Relaxed point defects in Hf2N2S (P-3m1)

Each is one defect in a periodic cell, named by the atoms that it adds and removes. Nearby atoms may have rearranged, and its site needn't be the most stable one. Unless it was free, the lattice is the bulk crystal's, which may come from another functional.

One interstitial H atom (HHf24N24S12, charge +1), loosely relaxed in r2SCAN+rVV10:
61
Lattice="7.1399 0 -6.398 -3.57 6.1833 -6.398 3.57 6.1833 6.398" pbc="T T T"
N 1.769 5.135 -8.753
N 5.371 5.125 -8.758
N 3.573 8.237 -8.604
Hf 3.567 4.112 -8.313
Hf 5.446 7.147 -8.313
Hf 1.697 7.16 -8.306
H 3.586 8.231 -7.562
S 5.372 3.078 -6.407
S -0.013 6.178 -6.411
S 3.58 6.155 -6.411
S 5.375 9.279 -6.409
Hf 7.144 2.051 -4.584
Hf 3.573 2.058 -4.516
Hf -1.786 5.139 -4.519
Hf 1.792 5.14 -4.516
Hf 5.36 5.144 -4.512
Hf 0.004 8.233 -4.514
Hf 3.574 8.236 -4.499
Hf 7.145 8.24 -4.516
Hf 5.359 11.328 -4.513
N 0.005 4.113 -4.085
N 3.584 4.111 -4.071
N 1.79 7.2 -4.078
N 5.361 7.207 -4.077
N 3.57 10.298 -4.078
N 7.14 10.305 -4.071
N 5.39 1.043 -4.042
N 7.146 4.074 -4.044
N -1.816 7.219 -4.048
N 0.003 2.053 -2.365
N 3.549 2.051 -2.357
N 1.796 5.136 -2.357
N 5.359 5.168 -2.355
N 8.935 5.165 -2.358
N 0.023 8.225 -2.356
N 3.572 8.236 -2.352
N 7.146 8.246 -2.356
N 1.777 11.324 -2.356
Hf 1.769 1.015 -1.922
Hf 0.015 4.101 -1.922
Hf 3.575 4.117 -1.914
Hf 7.146 4.212 -1.908
Hf 1.803 7.193 -1.911
Hf 5.359 7.225 -1.91
Hf 8.932 7.222 -1.922
Hf 0.003 10.293 -1.916
Hf 3.556 10.289 -1.911
S -0.001 0.005 -0.009
S 1.777 3.073 -0.01
S 5.338 3.089 -0.009
S 0.008 6.158 -0.013
S 3.573 6.167 -0.016
S 7.156 6.188 -0.013
S 1.782 9.269 -0.017
S 5.366 9.27 -0.016
Hf 1.794 5.141 1.882
Hf 5.353 5.143 1.882
Hf 3.573 8.235 1.87
N 3.567 4.103 2.328
N 1.786 7.203 2.314
N 5.36 7.202 2.315

One interstitial H atom (HHf48N48S24, charge -1), relaxed in r2SCAN+rVV10:
121
Lattice="10.7099 6.1833 0 0 12.3667 0 0 0 12.7961" pbc="T T T"
S 3.566 6.19 0.003
S 7.136 12.373 0.003
Hf 3.542 2.052 1.91
Hf 5.33 5.145 1.892
Hf 8.89 5.142 1.897
Hf 1.784 5.187 1.892
Hf 3.591 8.239 1.892
Hf 7.163 8.236 1.909
Hf 10.706 8.287 1.896
Hf 1.813 11.325 1.896
Hf 5.375 11.328 1.893
Hf 8.924 11.369 1.892
Hf 7.114 14.419 1.892
Hf 10.708 14.464 1.91
N 1.746 1.018 2.31
N 3.543 4.112 2.332
N 7.081 4.095 2.317
N 5.377 7.208 2.332
N 8.954 7.201 2.31
N 1.78 7.251 2.332
N 3.619 10.282 2.317
N 7.161 10.296 2.333
N 10.708 10.376 2.317
N 5.325 13.39 2.333
N 8.924 13.432 2.332
N 10.705 16.536 2.31
H 10.704 6.191 3.877
N 8.783 5.082 4.049
N 10.702 8.408 4.049
N 1.915 11.266 4.048
N 3.517 2.039 4.052
N 1.798 5.203 4.053
N 5.308 5.151 4.053
N 3.597 8.219 4.054
N 7.185 8.223 4.052
N 5.395 11.332 4.054
N 8.908 11.384 4.053
N 7.108 14.398 4.053
N 10.707 14.491 4.052
Hf 1.664 0.971 4.456
Hf 3.534 4.105 4.49
Hf 7.062 4.086 4.498
Hf 5.387 7.204 4.49
Hf 9.032 7.156 4.458
Hf 1.777 7.262 4.491
Hf 3.635 10.273 4.502
Hf 7.169 10.29 4.491
Hf 10.707 10.397 4.499
Hf 5.313 13.387 4.491
Hf 8.925 13.444 4.49
Hf 10.705 16.629 4.456
S 1.775 3.101 6.406
S 5.328 3.084 6.398
S 3.567 6.19 6.415
S 7.137 6.183 6.407
S 10.705 6.191 6.431
S 1.786 9.286 6.407
S 5.374 9.269 6.396
S 8.927 9.285 6.408
S 3.565 12.367 6.407
S 7.136 12.373 6.415
S 10.707 12.401 6.397
S 8.916 15.469 6.406
Hf 3.56 2.063 8.287
Hf 1.787 5.16 8.29
Hf 5.35 5.163 8.29
Hf 8.914 5.154 8.292
Hf 3.566 8.247 8.29
Hf 7.144 8.247 8.288
Hf 10.707 8.26 8.292
Hf 1.79 11.338 8.292
Hf 5.355 11.346 8.29
Hf 8.918 11.343 8.29
Hf 7.14 14.43 8.29
Hf 10.708 14.442 8.287
N 1.775 1.034 8.735
N 3.568 4.125 8.739
N 7.125 4.122 8.738
N 1.777 7.222 8.739
N 5.354 7.224 8.74
N 8.927 7.218 8.736
N 3.577 10.306 8.738
N 7.134 10.309 8.74
N 10.706 10.326 8.738
N 5.348 13.407 8.74
N 8.926 13.405 8.739
N 10.706 16.503 8.735
N 8.911 5.154 10.447
N 10.706 8.263 10.446
N 1.791 11.338 10.447
N 3.557 2.063 10.451
N 1.786 5.162 10.455
N 5.347 5.163 10.455
N 3.566 8.246 10.455
N 7.145 8.246 10.452
N 5.355 11.346 10.455
N 8.916 11.345 10.455
N 7.137 14.429 10.455
N 10.706 14.445 10.451
Hf 1.771 1.034 10.895
Hf 3.564 4.124 10.892
Hf 7.128 4.126 10.895
Hf 1.775 7.225 10.892
Hf 5.355 7.224 10.893
Hf 8.928 7.216 10.895
Hf 3.571 10.31 10.895
Hf 7.135 10.308 10.893
Hf 10.705 10.321 10.895
Hf 5.345 13.407 10.892
Hf 8.925 13.408 10.892
Hf 10.704 16.506 10.895
S 1.773 3.102 12.79
S 5.334 3.088 12.777
S 7.137 6.181 12.791
S 10.706 6.191 12.756
S 1.788 9.287 12.79
S 5.368 9.272 12.778
S 8.929 9.286 12.791
S 3.565 12.365 12.791
S 10.706 12.393 12.777
S 8.914 15.47 12.791
